Relaxed structures: I-42d CuGaSe2(101) on R3m BaTiO3(11-20)

2 cells of CuGaSe2(101) on 3 of BaTiO3(11-20), with [010] along [1-102]; the film is strained by +1.3% and −3.0% in the plane and +0.6% along its normal. The learned potential PET-MAD placed the film on the substrate, for up to three pairs of terminations. DFT then relaxed up to 6 Å on each side of the interface, with the rest of the substrate held and the rest of the film rigid, and the same atoms of each slab alone.

The interface (21 Ba, 20 Cu, 20 Ga, 63 O, 40 Se and 21 Ti atoms), relaxed in r2SCAN+rVV10:
185
Lattice="0.0153 5.6645 0 -12.0047 0 0 0 0 60.48" pbc="T T F"
O -10.03 4.232 7.834
O -6.028 4.232 7.834
O -2.026 4.232 7.834
Ba -8.007 5.642 8.866
Ba -4.006 5.642 8.866
Ba -0.004 5.642 8.866
O -8.044 2.667 9.009
O -4.043 2.667 9.009
O -0.041 2.667 9.009
Ti -10 3.031 9.089
Ti -5.999 3.031 9.089
Ti -1.997 3.031 9.089
O -10.047 1.244 10.349
O -6.046 1.244 10.349
O -2.044 1.244 10.349
O -10.034 4.158 10.5
O -6.033 4.158 10.5
O -2.031 4.158 10.5
Ti -9.947 0.079 11.807
Ti -5.945 0.079 11.807
Ti -1.943 0.079 11.807
O -8.064 5.612 11.811
O -4.062 5.612 11.811
O -0.061 5.612 11.811
Ba -7.998 2.823 11.864
Ba -3.997 2.823 11.864
Ba 0.005 2.823 11.864
O -10.043 1.338 13.228
O -6.042 1.338 13.228
O -2.04 1.338 13.228
O -10.036 4.17 13.264
O -6.034 4.17 13.264
O -2.032 4.17 13.264
O -8.064 2.771 14.659
O -4.062 2.771 14.659
O -0.06 2.771 14.659
Ti -9.958 2.886 14.659
Ti -5.956 2.886 14.659
Ti -1.955 2.886 14.659
Ba -7.99 5.661 14.659
Ba -3.989 5.661 14.659
Ba 0.013 5.661 14.659
O -10.043 1.338 16.09
O -6.042 1.338 16.09
O -2.04 1.338 16.09
O -10.036 4.17 16.055
O -6.034 4.17 16.055
O -2.032 4.17 16.055
Ti -9.966 0.054 17.486
Ti -5.964 0.054 17.486
Ti -1.962 0.054 17.486
Ba -7.998 2.829 17.486
Ba -3.997 2.829 17.486
Ba 0.005 2.829 17.486
O -8.056 5.604 17.486
O -4.054 5.604 17.486
O -0.053 5.604 17.486
O -10.043 1.338 18.882
O -6.042 1.338 18.882
O -2.04 1.338 18.882
O -10.036 4.17 18.917
O -6.034 4.17 18.917
O -2.032 4.17 18.917
O -8.064 2.771 20.313
O -4.062 2.771 20.313
O -0.06 2.771 20.313
Ti -9.958 2.886 20.313
Ti -5.956 2.886 20.313
Ti -1.955 2.886 20.313
Ba -7.99 5.661 20.313
Ba -3.989 5.661 20.313
Ba 0.013 5.661 20.313
O -2.022 1.356 21.747
O -6.051 4.168 21.671
O -2.023 4.178 21.658
O -10.034 1.326 21.778
O -6.077 1.347 21.767
O -10.034 4.162 21.764
Ba -7.966 2.801 23.141
Ba -4.004 2.822 23.093
Ba -0.019 2.828 23.138
O -4.074 5.642 23.135
Ti -9.943 5.651 23.113
Ti -5.958 0.055 23.181
Ti -1.94 0.078 23.16
O -8.109 5.571 23.167
O -0.02 5.611 23.16
O -6.004 4.133 24.435
O -2.053 4.168 24.379
O -6.128 1.219 24.618
O -2.018 1.251 24.575
O -10.021 1.395 24.575
O -10.056 4.302 24.801
Ti -9.951 2.698 25.833
O -4.026 2.694 25.842
O -8.046 2.817 25.935
O -0.114 2.774 25.887
Ti -5.941 3.023 25.915
Ti -2.018 3.092 25.859
Ba -4.039 0.042 25.993
Ba -0.033 0.068 26.105
Ba -8.01 5.634 26.265
O -2.149 4.357 27.028
O -5.946 4.259 27.104
O -9.993 1.697 27.454
Se -5.897 1.246 28.589
Se -11.875 3.927 28.729
Ga -10.041 2.527 29.128
Se -2.086 1.275 29.53
Se -8.252 4.108 29.559
Ga -4.127 0.136 29.694
Ga -6.475 2.781 30.327
Ga -0.301 5.456 30.433
Se -10.497 1.201 31.083
Se -4.513 3.982 31.099
Cu -2.648 2.501 31.516
Cu -8.685 5.363 31.546
Se -6.954 1.265 32.193
Se -0.954 4.045 32.274
Cu -5.131 5.498 32.849
Cu -11.11 2.655 32.871
Se -3.31 1.244 33.465
Se -9.294 4.083 33.475
Ga -7.48 2.644 34.116
Ga -1.47 5.477 34.116
Se -11.674 1.265 34.745
Se -5.664 4.098 34.745
Ga -3.855 2.643 35.378
Ga -9.85 5.475 35.378
Se -8.045 1.25 36.018
Se -2.035 4.082 36.018
Cu -0.242 2.619 36.632
Cu -6.237 5.452 36.632
Se -4.453 1.237 37.255
Se -10.448 4.069 37.255
Cu -8.648 2.624 37.883
Cu -2.638 5.456 37.883
Se -0.853 1.248 38.495
Se -6.847 4.08 38.495
Ga -5.027 2.644 39.138
Ga -11.022 5.477 39.138
Se -9.222 1.265 39.767
Se -3.212 4.098 39.767
Ga -1.402 2.643 40.4
Ga -7.397 5.475 40.4
Se -5.593 1.25 41.04
Se -11.588 4.082 41.04
Cu -9.795 2.619 41.654
Cu -3.785 5.452 41.654
Se -2 1.237 42.277
Se -7.995 4.069 42.277
Cu -6.196 2.624 42.905
Cu -0.186 5.456 42.905
Se -10.405 1.248 43.518
Se -4.395 4.08 43.518
Ga -2.575 2.644 44.16
Ga -8.57 5.477 44.16
Se -6.769 1.265 44.789
Se -0.759 4.098 44.789
Ga -10.954 2.643 45.422
Ga -4.944 5.475 45.422
Se -3.14 1.25 46.062
Se -9.135 4.082 46.062
Cu -7.342 2.619 46.676
Cu -1.332 5.452 46.676
Se -11.553 1.237 47.299
Se -5.543 4.069 47.299
Cu -3.741 2.626 47.925
Cu -9.736 5.458 47.925
Se -7.949 1.246 48.537
Se -1.939 4.079 48.537
Ga -0.12 2.653 49.175
Ga -6.115 5.486 49.175
Se -4.258 1.228 49.794
Se -10.253 4.06 49.794
Ga -8.479 2.555 50.529
Ga -2.469 5.388 50.529
Se -0.547 1.135 51.015
Se -6.542 3.967 51.015
Cu -10.342 0.141 51.353
Cu -4.332 2.973 51.353
Cu -1.829 2.739 51.944
Cu -7.824 5.571 51.944
Se -9.083 1.631 52.638
Se -3.073 4.463 52.638

The strained slab of I-42d CuGaSe2(101) alone (20 Cu, 20 Ga and 40 Se atoms), relaxed in r2SCAN+rVV10:
80
Lattice="0.0153 5.6645 0 -12.0047 0 0 0 0 38.4" pbc="T T F"
Se -5.918 1.178 7.13
Se -11.911 4.011 7.133
Se -2.181 1.297 8.184
Se -8.174 4.129 8.183
Ga -4.224 0.16 8.322
Ga -10.216 2.991 8.323
Ga -6.484 2.613 8.928
Ga -0.474 5.446 8.93
Se -10.567 1.108 9.691
Se -4.559 3.941 9.691
Cu -2.686 2.502 10.185
Cu -8.68 5.333 10.184
Se -6.976 1.214 10.859
Se -0.966 4.046 10.859
Cu -11.151 2.606 11.457
Cu -5.141 5.438 11.457
Se -3.343 1.212 12.101
Se -9.337 4.044 12.101
Ga -7.507 2.618 12.742
Ga -1.497 5.45 12.742
Se -11.701 1.239 13.371
Se -5.691 4.072 13.371
Ga -3.882 2.616 14.005
Ga -9.877 5.449 14.005
Se -8.073 1.224 14.644
Se -2.063 4.056 14.644
Cu -0.27 2.593 15.259
Cu -6.264 5.426 15.259
Se -4.48 1.211 15.882
Se -10.475 4.043 15.882
Cu -8.676 2.598 16.51
Cu -2.666 5.43 16.51
Se -0.88 1.222 17.122
Se -6.875 4.054 17.122
Ga -5.055 2.618 17.764
Ga -11.049 5.45 17.764
Se -9.249 1.239 18.393
Se -3.239 4.072 18.393
Ga -1.429 2.616 19.027
Ga -7.424 5.449 19.027
Se -5.62 1.224 19.666
Se -11.615 4.056 19.666
Cu -9.822 2.593 20.281
Cu -3.812 5.426 20.281
Se -2.028 1.211 20.904
Se -8.022 4.043 20.904
Cu -6.223 2.598 21.532
Cu -0.213 5.43 21.532
Se -10.432 1.222 22.144
Se -4.422 4.054 22.144
Ga -2.602 2.618 22.786
Ga -8.597 5.45 22.786
Se -6.796 1.239 23.416
Se -0.786 4.072 23.416
Ga -10.982 2.616 24.049
Ga -4.972 5.449 24.049
Se -3.168 1.224 24.688
Se -9.162 4.056 24.688
Cu -7.369 2.593 25.303
Cu -1.359 5.426 25.303
Se -11.58 1.211 25.926
Se -5.57 4.043 25.926
Cu -3.769 2.6 26.551
Cu -9.763 5.432 26.551
Se -7.976 1.22 27.163
Se -1.966 4.053 27.163
Ga -0.147 2.627 27.801
Ga -6.142 5.459 27.801
Se -4.286 1.202 28.421
Se -10.28 4.034 28.421
Ga -8.506 2.529 29.155
Ga -2.496 5.362 29.155
Se -0.575 1.109 29.642
Se -6.569 3.941 29.642
Cu -10.37 0.115 29.98
Cu -4.36 2.947 29.98
Cu -1.857 2.713 30.57
Cu -7.851 5.545 30.57
Se -9.11 1.605 31.264
Se -3.1 4.437 31.264

The interface (21 Ba, 20 Cu, 20 Ga, 63 O, 40 Se and 21 Ti atoms), relaxed in r2SCAN+rVV10:
185
Lattice="0.0153 5.6645 0 -12.0047 0 0 0 0 60.48" pbc="T T F"
O -10.03 4.232 7.694
O -6.028 4.232 7.694
O -2.026 4.232 7.694
Ba -8.007 5.642 8.726
Ba -4.006 5.642 8.726
Ba -0.004 5.642 8.726
O -8.044 2.667 8.869
O -4.043 2.667 8.869
O -0.041 2.667 8.869
Ti -10 3.031 8.949
Ti -5.999 3.031 8.949
Ti -1.997 3.031 8.949
O -10.047 1.244 10.209
O -6.046 1.244 10.209
O -2.044 1.244 10.209
O -10.034 4.158 10.36
O -6.033 4.158 10.36
O -2.031 4.158 10.36
Ti -9.947 0.079 11.667
Ti -5.945 0.079 11.667
Ti -1.943 0.079 11.667
Ba -7.998 2.823 11.724
Ba -3.997 2.823 11.724
Ba 0.005 2.823 11.724
O -8.064 5.612 11.671
O -4.062 5.612 11.671
O -0.061 5.612 11.671
O -10.043 1.338 13.088
O -6.042 1.338 13.088
O -2.04 1.338 13.088
O -10.036 4.17 13.124
O -6.034 4.17 13.124
O -2.032 4.17 13.124
O -8.064 2.771 14.519
O -4.062 2.771 14.519
O -0.06 2.771 14.519
Ti -9.958 2.886 14.519
Ti -5.956 2.886 14.519
Ti -1.955 2.886 14.519
Ba -7.99 5.661 14.519
Ba -3.989 5.661 14.519
Ba 0.013 5.661 14.519
O -10.036 4.17 15.915
O -6.034 4.17 15.915
O -2.032 4.17 15.915
O -10.043 1.338 15.95
O -6.042 1.338 15.95
O -2.04 1.338 15.95
Ti -9.966 0.054 17.346
Ti -5.964 0.054 17.346
Ti -1.962 0.054 17.346
Ba -7.998 2.829 17.346
Ba -3.997 2.829 17.346
Ba 0.005 2.829 17.346
O -8.056 5.604 17.346
O -4.054 5.604 17.346
O -0.053 5.604 17.346
O -10.043 1.338 18.742
O -6.042 1.338 18.742
O -2.04 1.338 18.742
O -10.036 4.17 18.777
O -6.034 4.17 18.777
O -2.032 4.17 18.777
O -8.064 2.771 20.173
O -4.062 2.771 20.173
O -0.06 2.771 20.173
Ti -9.958 2.886 20.173
Ti -5.956 2.886 20.173
Ti -1.955 2.886 20.173
Ba -7.99 5.661 20.173
Ba -3.989 5.661 20.173
Ba 0.013 5.661 20.173
O -10.035 4.162 21.529
O -6.023 4.164 21.546
O -10.044 1.341 21.646
O -6.03 1.347 21.646
O -2.04 1.339 21.642
O -2.032 4.161 21.572
Ti -1.936 0.043 23.01
Ti -5.945 0.069 23.032
Ba -11.991 2.796 22.973
Ba -8.011 2.81 22.958
Ba -4.007 2.805 22.956
O -8.037 5.594 23.017
O -4.054 5.596 23.023
O -0.071 5.589 23.021
Ti -9.933 0.059 23.052
O -10.027 4.102 24.255
O -6.013 4.138 24.316
O -2.039 4.166 24.407
O -10 1.191 24.509
O -6.019 1.226 24.523
O -2.018 1.225 24.507
O -11.935 2.643 25.737
O -7.98 2.731 25.748
Ti -2.085 2.872 25.668
Ti -10.064 3.038 25.719
Ti -6.056 2.987 25.685
O -4.022 2.646 25.756
Ba -8.038 0.016 26.027
Ba -3.975 5.569 26.023
Ba -0.091 5.601 26.094
O -10.057 4.34 26.894
O -5.944 4.205 27.006
O -1.911 3.832 27.145
Cu -1.601 2.639 28.582
Cu -6.541 4.433 28.836
Se -2.375 0.508 28.852
Se -8.371 2.964 28.918
Cu -3.904 1.792 30.039
Cu -9.813 4.442 29.982
Se -11.96 3.422 30.175
Se -5.901 0.497 30.256
Ga -1.696 4.969 30.83
Ga -7.756 1.95 30.912
Se -9.587 0.497 31.539
Se -3.502 3.474 31.547
Ga -11.406 2.005 32.098
Ga -5.4 4.783 32.176
Se -1.204 0.582 32.805
Se -7.213 3.353 32.809
Cu -3.028 2.005 33.386
Cu -9.019 4.81 33.419
Se -4.834 0.554 34.022
Se -10.829 3.386 34.022
Cu -6.633 1.999 34.65
Cu -0.623 4.831 34.65
Se -8.434 0.543 35.262
Se -2.424 3.375 35.262
Ga -10.254 1.979 35.905
Ga -4.244 4.811 35.905
Se -0.065 0.525 36.534
Se -6.06 3.358 36.534
Ga -1.875 1.98 37.167
Ga -7.869 4.813 37.167
Se -3.694 0.541 37.806
Se -9.689 3.373 37.806
Cu -5.487 2.004 38.421
Cu -11.482 4.836 38.421
Se -7.287 0.554 39.044
Se -1.277 3.386 39.044
Cu -9.086 1.999 39.672
Cu -3.076 4.831 39.672
Se -10.887 0.543 40.284
Se -4.877 3.375 40.284
Ga -0.702 1.979 40.927
Ga -6.697 4.811 40.927
Se -2.518 0.525 41.556
Se -8.512 3.358 41.556
Ga -4.327 1.98 42.189
Ga -10.322 4.813 42.189
Se -6.147 0.541 42.828
Se -0.137 3.373 42.828
Cu -7.94 2.004 43.443
Cu -1.93 4.836 43.443
Se -9.739 0.554 44.066
Se -3.729 3.386 44.066
Cu -11.538 1.999 44.694
Cu -5.528 4.831 44.694
Se -1.335 0.543 45.306
Se -7.329 3.375 45.306
Ga -3.155 1.979 45.949
Ga -9.149 4.811 45.949
Se -4.97 0.525 46.578
Se -10.965 3.358 46.578
Ga -6.78 1.98 47.211
Ga -0.77 4.813 47.211
Se -8.612 0.553 47.842
Se -2.602 3.385 47.842
Cu -10.431 1.979 48.495
Cu -4.421 4.811 48.495
Se -0.257 0.553 49.086
Se -6.251 3.385 49.086
Cu -1.964 2.118 49.778
Cu -7.959 4.95 49.778
Se -3.84 0.66 50.256
Se -9.835 3.492 50.256
Ga -5.761 1.98 51.021
Ga -11.756 4.813 51.021
Ga -9.497 1.603 51.63
Ga -3.487 4.435 51.63
Se -7.45 0.472 51.789
Se -1.44 3.304 51.789
Se -11.204 0.595 52.815
Se -5.194 3.428 52.815

The strained slab of I-42d CuGaSe2(101) alone (20 Cu, 20 Ga and 40 Se atoms), relaxed in r2SCAN+rVV10:
80
Lattice="0.0153 5.6645 0 -12.0047 0 0 0 0 38.4" pbc="T T F"
Se -2.324 0.16 7.137
Se -8.319 2.992 7.137
Cu -1.054 1.877 7.783
Cu -7.049 4.709 7.784
Cu -3.58 1.651 8.425
Cu -9.574 4.484 8.426
Se -5.785 0.635 8.748
Se -11.78 3.468 8.748
Ga -7.702 2.072 9.247
Ga -1.692 4.904 9.247
Se -9.473 0.556 9.977
Se -3.463 3.388 9.977
Ga -11.347 1.957 10.605
Ga -5.337 4.789 10.605
Se -1.166 0.533 11.243
Se -7.16 3.365 11.243
Cu -2.963 1.988 11.851
Cu -8.957 4.82 11.851
Se -4.77 0.544 12.475
Se -10.765 3.376 12.475
Cu -6.569 1.989 13.103
Cu -0.559 4.821 13.103
Se -8.37 0.533 13.715
Se -2.36 3.366 13.715
Ga -10.19 1.969 14.357
Ga -4.18 4.801 14.357
Se -0.002 0.516 14.986
Se -5.996 3.348 14.986
Ga -1.811 1.971 15.62
Ga -7.806 4.803 15.62
Se -3.63 0.531 16.259
Se -9.625 3.363 16.259
Cu -5.423 1.994 16.873
Cu -11.418 4.826 16.873
Se -7.223 0.544 17.497
Se -1.213 3.376 17.497
Cu -9.022 1.989 18.125
Cu -3.012 4.821 18.125
Se -10.823 0.533 18.737
Se -4.813 3.366 18.737
Ga -0.638 1.969 19.379
Ga -6.633 4.801 19.379
Se -2.454 0.516 20.008
Se -8.449 3.348 20.008
Ga -4.263 1.971 20.642
Ga -10.258 4.803 20.642
Se -6.083 0.531 21.281
Se -0.073 3.363 21.281
Cu -7.876 1.994 21.895
Cu -1.866 4.826 21.895
Se -9.675 0.544 22.518
Se -3.665 3.376 22.518
Cu -11.475 1.989 23.147
Cu -5.465 4.821 23.147
Se -1.271 0.533 23.759
Se -7.266 3.366 23.759
Ga -3.091 1.969 24.401
Ga -9.085 4.801 24.401
Se -4.907 0.516 25.03
Se -10.901 3.348 25.03
Ga -6.716 1.971 25.663
Ga -0.706 4.803 25.663
Se -8.549 0.543 26.295
Se -2.538 3.376 26.295
Cu -10.367 1.969 26.948
Cu -4.357 4.802 26.948
Se -0.193 0.543 27.539
Se -6.188 3.376 27.539
Cu -1.9 2.108 28.231
Cu -7.895 4.94 28.231
Se -3.776 0.65 28.709
Se -9.771 3.483 28.709
Ga -5.697 1.971 29.474
Ga -11.692 4.803 29.474
Ga -9.433 1.593 30.083
Ga -3.423 4.426 30.083
Se -7.387 0.462 30.241
Se -1.377 3.294 30.241
Se -11.141 0.586 31.268
Se -5.131 3.418 31.268
